Relaxed structures from a DFT study of the aqueous cleavage of the Si-N bond of Si(OH)3-NHSiH3 (a cluster model of silicon nitride) by NH3; 3 further explicit waters

They can include metastable forms and fragments. Learned potentials proposed many of the starting structures.

The reactants' complex (16 H, 2 N, 6 O and 2 Si atoms, singlet), relaxed in B3LYP-D4 in a continuum of water:
26
pbc="F F F"
O -1.481 0.914 -1.22
Si -0.449 -0.322 -0.887
O -0.138 -0.27 0.723
O 0.912 -0.188 -1.796
N -1.174 -1.826 -1.253
Si -1.886 -2.98 -0.175
N 1.624 -1.977 1.725
O 1.857 2.366 -1.924
O -0.289 3.29 -0.475
O 0.027 2.152 1.963
H -1.157 1.827 -1.032
H 0.559 -0.925 1.111
H 1.313 0.716 -1.872
H -1.184 -2.094 -2.238
H -0.877 -3.724 0.626
H -2.803 -2.316 0.786
H -2.647 -3.958 -0.99
H 1.929 -2.655 1.022
H 2.468 -1.528 2.088
H 1.221 -2.516 2.496
H 1.158 2.823 -1.398
H 2.675 2.489 -1.419
H -0.678 4.177 -0.494
H -0.196 3.038 0.481
H -0.061 1.241 1.584
H -0.722 2.248 2.571

The products' complex (16 H, 2 N, 6 O and 2 Si atoms, singlet), relaxed in B3LYP-D4 in a continuum of water:
26
pbc="F F F"
O 0.209 1.324 0.696
Si 0.782 0.361 -0.5
O 2.357 0.077 -0.191
O 0.021 -1.089 -0.575
N 2.955 -1.145 2.209
Si 1.615 -2.102 2.798
N 0.544 1.172 -2.01
O -2.225 1.492 -2.21
O -2.607 -1.063 -1.294
O -2.371 2.159 0.452
H 3.215 -0.352 2.801
H 2.588 -0.372 0.677
H -0.94 -1.113 -0.821
H 3.809 -1.674 2.012
H 1.86 -2.732 4.124
H 1.361 -3.172 1.806
H 0.44 -1.208 2.911
H 0.819 0.65 -2.845
H -1.226 1.441 -2.25
H 0.938 2.112 -2.079
H -2.517 1.968 -3.002
H -2.476 1.987 -0.514
H -2.796 -1.71 -1.99
H -2.619 -0.185 -1.744
H -0.738 1.616 0.655
H -2.998 1.559 0.885

An intermediate (16 H, 2 N, 6 O and 2 Si atoms, singlet), relaxed in B3LYP-D4 in a continuum of water:
26
pbc="F F F"
O 0.425 0.468 -2.637
Si 0.324 0.117 -1.003
O 0.355 -1.503 -0.6
O 0.181 1.248 0.115
N -1.715 -0.117 -1.176
Si -2.439 -0.992 0.217
N 2.308 0.197 -1.009
O -2.039 2.358 0.911
O 1.924 -1.917 1.628
O 1.35 0.646 2.367
H -0.395 0.579 -3.134
H 0.981 -1.751 0.121
H -2.329 2.934 0.189
H -1.942 -0.622 -2.04
H -1.668 -0.734 1.445
H -2.453 -2.428 -0.127
H -3.831 -0.514 0.386
H 2.701 -0.011 -0.086
H 2.739 -0.456 -1.67
H 2.633 1.135 -1.26
H 1.775 -1.002 1.986
H -1.18 1.939 0.58
H 2.882 -1.986 1.501
H 0.678 0.682 3.063
H 0.87 0.916 1.513
H -2.136 0.813 -1.281

An intermediate (16 H, 2 N, 6 O and 2 Si atoms, singlet), relaxed in B3LYP-D4 in a continuum of water:
26
pbc="F F F"
O -0.613 0.386 -1.2
Si 0.789 0.717 -0.114
O 1.415 -0.826 -0.546
O -0.309 0.746 1.2
N 1.187 2.145 -1.028
Si 0.281 2.864 -2.3
N -0.306 -2.702 0.669
O 2.127 1.029 0.991
O 0.04 -1.202 3.094
O -2.513 -1.409 -0.563
H -0.344 0.007 -2.049
H 2.304 -0.96 -0.187
H -1.229 0.607 0.934
H 1.992 2.677 -0.701
H 1.014 4.093 -2.719
H -1.093 3.291 -1.918
H 0.148 2.005 -3.508
H -1.233 -2.415 0.286
H -0.173 -3.714 0.589
H 0.424 -2.179 0.134
H 2.11 0.476 1.783
H -0.242 -2.396 1.661
H -0.098 -0.417 2.507
H -0.66 -1.147 3.761
H -1.864 -0.69 -0.803
H -3.155 -0.987 0.028

An intermediate (16 H, 2 N, 6 O and 2 Si atoms, singlet), relaxed in B3LYP-D4 in a continuum of water:
26
pbc="F F F"
O 2.255 1.271 -0.905
Si 0.89 1.101 0.058
O 0.335 -0.41 0.5
O -0.19 2.384 0.182
N -0.052 0.737 -1.705
Si 0.16 -0.902 -2.391
N 1.266 -1.637 2.722
O 1.786 1.449 1.502
O -3.013 0.865 -1.252
O -2.326 -0.806 0.818
H 3.054 1.453 -0.389
H 0.716 -0.831 1.341
H -0.015 2.948 0.949
H -1.065 0.909 -1.57
H -0.881 -1.783 -1.829
H 1.516 -1.404 -2.099
H -0.018 -0.806 -3.861
H 2.288 -1.642 2.776
H 1.304 1.315 2.329
H 0.965 -2.613 2.766
H 0.258 1.456 -2.366
H 0.932 -1.189 3.579
H -3.445 0.349 -1.948
H -2.867 0.224 -0.513
H -2.507 -1.735 0.612
H -1.347 -0.702 0.693

An intermediate (16 H, 2 N, 6 O and 2 Si atoms, singlet), relaxed in B3LYP-D4 in a continuum of water:
26
pbc="F F F"
O -0.183 1.871 0.608
Si -0.144 0.124 0.756
O -1.638 0.006 -0.138
O 1.364 0.231 1.62
N 0.89 -0.007 -0.988
Si -0.017 -0.584 -2.421
N -1.138 0.256 2.465
O -0.968 3.325 -1.532
O 2.048 -2.906 -0.117
O -0.104 -1.63 0.884
H 0.583 2.294 1.02
H -2.023 0.864 -0.359
H 1.717 -0.632 1.876
H 1.699 -0.615 -0.816
H -0.948 0.47 -2.865
H -0.685 -1.859 -2.11
H 0.978 -0.819 -3.5
H -0.718 0.946 3.093
H -2.113 0.533 2.324
H -1.151 -0.636 2.967
H -1.081 2.703 -2.266
H -0.671 2.762 -0.769
H 1.255 -2.485 0.309
H 2.656 -3.087 0.614
H -0.894 -2.046 0.512
H 1.287 0.921 -1.168
